Relaxed structures from a DFT study of N on As's site at the intrinsic stacking fault on (111) in GaAs (F-43m)

They can include metastable forms, forms that only their symmetry keeps from distorting, and reference structures, such as a clean host or a free molecule. Many lattices were held, and may come from another functional. Learned potentials proposed many of the starting structures, and made any amorphous part.

A periodic cell with the fault and a point defect at one site (95 As, 96 Ga and 1 N atoms), relaxed in r2SCAN:
192
Lattice="12.0318 -6.9465 0 0 13.8931 0 0 0 26.2312" pbc="T T T"
As 0.057 0.033 2.341
As 3.953 0.033 2.341
As 2.006 3.407 2.341
As 10.032 -3.475 2.425
As 8.013 0.008 2.426
As 12.03 -0.011 2.425
As 6.011 3.47 2.425
As 10.038 3.477 2.425
As 4.014 6.935 2.426
As 8.029 6.955 2.425
As 2.006 10.426 2.425
As 6.005 10.423 2.425
Ga 8.023 -4.62 3.243
Ga 10.019 -1.163 3.243
Ga 2.005 -1.144 3.246
Ga 5.978 -1.135 3.185
Ga 0.012 2.31 3.246
Ga 4 2.309 3.246
Ga 8.021 2.326 3.243
Ga 2.006 5.745 3.185
Ga 6.024 5.783 3.243
Ga 10.064 5.811 3.184
Ga 0.01 9.259 3.243
Ga 4.002 9.258 3.243
As 8.018 -4.627 5.701
As 2.005 -1.156 5.702
As 10.022 -1.156 5.701
As 5.995 -1.146 5.661
As 0.001 2.315 5.702
As 4.01 2.315 5.701
As 8.025 2.319 5.701
As 2.005 5.765 5.661
As 6.021 5.79 5.701
As 10.048 5.802 5.661
As 0.001 9.257 5.701
As 4.01 9.258 5.701
Ga 10.027 -5.788 6.516
Ga 4.01 -2.315 6.516
Ga 8.005 -2.305 6.502
Ga 2.006 1.158 6.525
Ga 6.016 1.159 6.516
Ga 10.027 1.158 6.524
Ga 0 4.631 6.516
Ga 4.011 4.631 6.516
Ga 8.039 4.641 6.502
Ga 2.006 8.085 6.502
Ga 6.016 8.105 6.524
Ga 0.001 11.578 6.515
As 4.012 -2.315 8.975
As 8.013 -2.311 8.967
As 2.005 1.158 8.981
As 6.017 1.157 8.975
As 10.026 1.158 8.983
As 0 4.632 8.975
As 4.01 4.633 8.975
As 8.029 4.636 8.967
As 12.03 4.631 8.975
As 2.005 8.096 8.966
As 6.016 8.105 8.983
As 10.025 8.103 8.975
Ga 6.016 -3.471 9.807
Ga 10.023 -3.471 9.795
Ga 0 0 9.805
Ga 4.011 0 9.806
Ga 8.02 0 9.808
Ga 2.006 3.475 9.805
Ga 6.02 3.476 9.795
Ga 10.027 3.475 9.808
Ga 0.001 6.946 9.807
Ga 4.01 6.946 9.808
Ga 8.022 6.946 9.808
Ga 2.005 10.416 9.795
As 6.017 -3.471 12.28
As 10.026 -3.473 12.27
As -0.001 0 12.276
As 4.011 0 12.277
As 8.02 -0.002 12.28
As 2.005 3.474 12.277
As 6.016 3.474 12.27
As 10.025 3.475 12.28
As 0.002 6.947 12.28
As 4.008 6.947 12.28
As 8.022 6.945 12.28
As 2.005 10.42 12.27
Ga 10.026 -5.787 13.107
Ga 8.025 -2.318 13.114
Ga 12.03 -2.317 13.108
Ga 2.004 1.158 13.104
Ga 6.014 1.159 13.108
Ga 10.026 1.158 13.105
Ga 4.011 4.63 13.108
Ga 8.016 4.628 13.113
Ga 2.005 8.11 13.114
Ga 6.015 8.105 13.105
Ga 0.001 11.577 13.107
Ga 4.008 11.577 13.108
As 10.028 -5.789 15.58
As 4.011 -2.313 15.58
As 8.033 -2.321 15.587
As 2.005 1.158 15.575
As 6.014 1.157 15.58
As 10.027 1.158 15.575
As 0.002 4.631 15.58
As 4.009 4.631 15.581
As 8.01 4.625 15.587
As 2.005 8.118 15.587
As 6.016 8.105 15.575
As 0 11.58 15.58
Ga 6.019 -3.472 16.4
Ga 10.041 -3.481 16.424
Ga 0.004 0.003 16.404
Ga 4.008 0.003 16.404
Ga 8.023 -0.001 16.399
Ga 2.006 3.471 16.404
Ga 6.003 3.466 16.424
Ga 10.024 3.474 16.399
Ga 0.002 6.95 16.4
Ga 4.01 6.95 16.399
Ga 8.02 6.945 16.399
Ga 2.006 10.437 16.424
As 6.02 -3.473 18.855
As 10.053 -3.488 18.891
As 0.001 0.001 18.866
As 4.01 0.001 18.866
As 8.023 -0.003 18.855
As 2.005 3.473 18.866
As 5.99 3.459 18.891
As 10.023 3.474 18.854
As 8.019 6.944 18.855
As 0.002 6.951 18.855
As 4.009 6.951 18.855
As 2.006 10.451 18.891
Ga 8.025 -4.633 19.676
Ga 6.018 -1.158 19.678
Ga 10.031 -1.159 19.676
Ga 2.006 -1.115 19.732
Ga 0.037 2.295 19.732
Ga 3.974 2.295 19.732
Ga 8.018 2.314 19.675
Ga 2.006 5.792 19.678
Ga 6.012 5.788 19.675
Ga 10.025 5.788 19.677
Ga 0 9.268 19.675
Ga 4.012 9.267 19.676
As 8.021 -4.631 22.131
As 6.008 -1.152 22.131
As 10.028 -1.157 22.13
As 8.021 2.316 22.13
As 2.006 5.78 22.131
As 6.016 5.789 22.13
As 10.035 5.794 22.13
As 0 9.263 22.13
As 4.011 9.263 22.131
As 2.005 -1.093 22.217
As 0.055 2.284 22.217
As 3.956 2.284 22.217
Ga 10.033 -5.777 22.948
Ga 8.015 -2.31 22.937
Ga 12.026 -2.326 22.948
Ga 6.01 1.17 22.948
Ga 10.027 1.159 22.95
Ga 4.018 4.621 22.948
Ga 8.029 4.636 22.936
Ga 2.006 8.097 22.937
Ga 6.016 8.105 22.95
Ga 0.013 11.578 22.948
Ga 3.998 11.578 22.948
Ga 2.006 1.159 23.322
As 10.131 -5.786 25.394
As 8.011 -2.309 25.392
As 3.956 -2.226 25.394
N 2.006 1.157 25.393
As 5.912 1.161 25.394
As 10.027 1.158 25.403
As 0.051 4.54 25.394
As 3.961 4.54 25.394
As 8.032 4.638 25.391
As 2.006 8.093 25.391
As 6.016 8.105 25.403
As 0.054 11.668 25.394
Ga 0.31 0.18 26.084
Ga 3.701 0.18 26.083
Ga 2.006 3.116 26.083
Ga 10.026 -3.472 26.196
Ga 5.978 -3.431 26.206
Ga 7.967 0.014 26.206
Ga 6.017 3.474 26.196
Ga 10.066 3.516 26.206
Ga 0.018 6.893 26.206
Ga 3.995 6.893 26.206
Ga 8.077 6.96 26.206
Ga 2.006 10.42 26.196
